Relaxed point defects in Zr4TiN5 (I4/m)

Each is one defect in a periodic cell, named by the atoms that it adds and removes. Nearby atoms may have rearranged, and its site needn't be the most stable one. Unless it was free, the lattice is the bulk crystal's, which may come from another functional.

One interstitial H atom (HN20Ti4Zr16), relaxed in r2SCAN with the lattice free:
41
Lattice="0 -7.1625 4.5493 7.1625 -7.1625 9.0985 0 14.3249 0" pbc="T T T"
Zr 0.723 -2.146 2.269
N 0.019 -0.001 2.277
N 1.491 2.861 2.269
Zr 0.722 5.023 2.267
N 1.483 10.033 2.269
Zr 1.446 -4.301 4.545
N 0.723 -2.095 4.543
Zr 2.871 -1.424 4.531
Zr 1.44 2.861 4.543
N 0.714 5.059 4.543
Zr 2.866 5.71 4.531
N 2.001 0.738 4.612
Ti 0.019 7.153 4.558
N 2.112 7.867 4.561
N 4.324 -5.58 6.748
N 2.846 5.578 6.748
Zr 2.162 -6.449 6.83
Ti 3.593 -3.567 6.803
N 2.879 -1.474 6.799
Zr 5.037 -0.72 6.829
Zr 2.133 0.718 6.829
N 4.291 1.472 6.799
Ti 3.576 3.565 6.803
Zr 5.008 6.447 6.83
H 3.585 -7.164 7.955
Zr 4.299 -5.741 9.08
N 6.447 -5.069 9.092
N 3.585 -3.598 9.084
Zr 5.723 -2.864 9.094
N 5.058 -0.707 9.111
Ti 7.151 0.007 9.107
Zr 4.304 1.451 9.081
N 6.456 2.101 9.092
N 3.585 3.596 9.084
Zr 5.73 4.299 9.092
N 5.169 -7.903 9.162
N 5.687 -10.035 11.367
Zr 6.448 -5.025 11.365
N 5.679 -2.863 11.367
N 7.151 -0.001 11.375
Zr 6.447 2.144 11.367
